Tetragonal LaPbO2Br from first principles

The starting structure is a guess, made by putting other elements into another crystal's structure, and relaxing or resizing it with learned potentials.

Method
We optimised the atoms and lattice with plane-wave r2SCAN in VASP, keeping the symmetry. We then ran the hybrid HSE06 (VASP) on the result. For comparison we relaxed it with PBEsol (VASP).

Computing times, on virtual CPUs of a shared AMD EPYC server
Method | k-points | One run
r2SCAN (VASP) | 7×7×7 | not given
PBEsol (VASP) | 7×7×7 | not given
revTPSS (VASP) | 7×7×7 | not given
TASK (GPAW) | 7×7×7 | 21 min on 2 CPUs
RS-DDH (VASP) | 4×4×4 | not given
HSE06 (VASP) | 4×4×4 | not given
One run is the wall time to compute the 5-atom cell from scratch, at fixed geometry with those k-points, plus any analysis of its bands, orbitals and charges, which differs between methods. One run of RS-DDH (VASP) leaves out the run for its permittivity.

Spin-orbit coupling is left out of the properties listed below, though the crystal holds Pb. The formation energy's elemental references include the Br2 molecule.

Structure
The crystal is tetragonal (I4mm). Its primitive cell in POSCAR format:
LaPbO2Br
1.0
0 -4.1028 0
-4.1028 0 0
2.0514 -2.0514 -6.6124
O Br La Pb
2 1 1 1
Direct
0.9078 0.5922 0.1844
0.4078 0.0922 0.1844
0.6862 0.3138 0.6276
0.3227 0.6773 0.3546
0.9992 0.0008 0.0016

La has 4 Br at 3.42 and 4 O at 2.34 Å; Pb has 4 O at 2.38 Å.

Properties
Property | Method and value
Band gap (eV) | r2SCAN gives 3.42, HSE06 gives 3.93, PBEsol gives 2.82
Formation energy (eV/atom) | r2SCAN gives −2.565, PBEsol gives −2.354
Volume per atom (Å³) | r2SCAN gives 22.26, PBEsol gives 21.28
Bulk modulus (GPa) | r2SCAN gives 34, PBEsol gives 35
Harmonic-mean electron mass (m_e) | r2SCAN gives 0.467, PBEsol gives 0.428
Harmonic-mean hole mass (m_e) | r2SCAN gives 2.49, PBEsol gives 2.30

In r2SCAN the gap is indirect.

Stability
At 0 K, PBEsol finds no imaginary vibration at the zone centre.